Relaxed crystal structures

NbPdSi (Pnma), relaxed in LDA:
{"group": "Pnma", "cell": {"a": 6.361, "b": 3.728, "c": 7.351}, "sites": [["Nb", "4c", 0.0276, 0.25, 0.1655], ["Pd", "4c", 0.1483, 0.25, 0.5621], ["Si", "4c", 0.2681, 0.25, 0.8704]]}

Nb2Ir2GeSi (P21/c), relaxed in r2SCAN:
{"group": "P2_1/n", "cell": {"a": 7.676, "b": 7.349, "c": 6.464, "beta": 89.95}, "sites": [["Nb", "4e", 0.1202, 0.1711, 0.0261], ["Nb", "4e", 0.6297, 0.1773, 0.0226], ["Ir", "4e", 0.1288, 0.5658, 0.1486], ["Ir", "4e", 0.622, 0.5614, 0.1414], ["Si", "4e", 0.125, 0.8747, 0.2711], ["Ge", "4e", 0.6246, 0.8777, 0.261]]}

NbReSi (Pnma), no spin, relaxed in r2SCAN:
{"group": "Pnma", "cell": {"a": 6.219, "b": 3.896, "c": 7.525}, "sites": [["Nb", "4c", 0.0297, 0.25, 0.1757], ["Re", "4c", 0.1479, 0.25, 0.5494], ["Si", "4c", 0.2643, 0.25, 0.862]]}

NbIrSi (P-62m), no spin, relaxed in r2SCAN:
{"group": "P-62m", "cell": {"a": 6.366, "c": 3.806}, "sites": [["Nb", "3f", 0.4146, 0, 0], ["Ir", "3g", 0.7446, 0, 0.5], ["Si", "1a", 0, 0, 0], ["Si", "2d", "1/3", "2/3", 0.5]]}
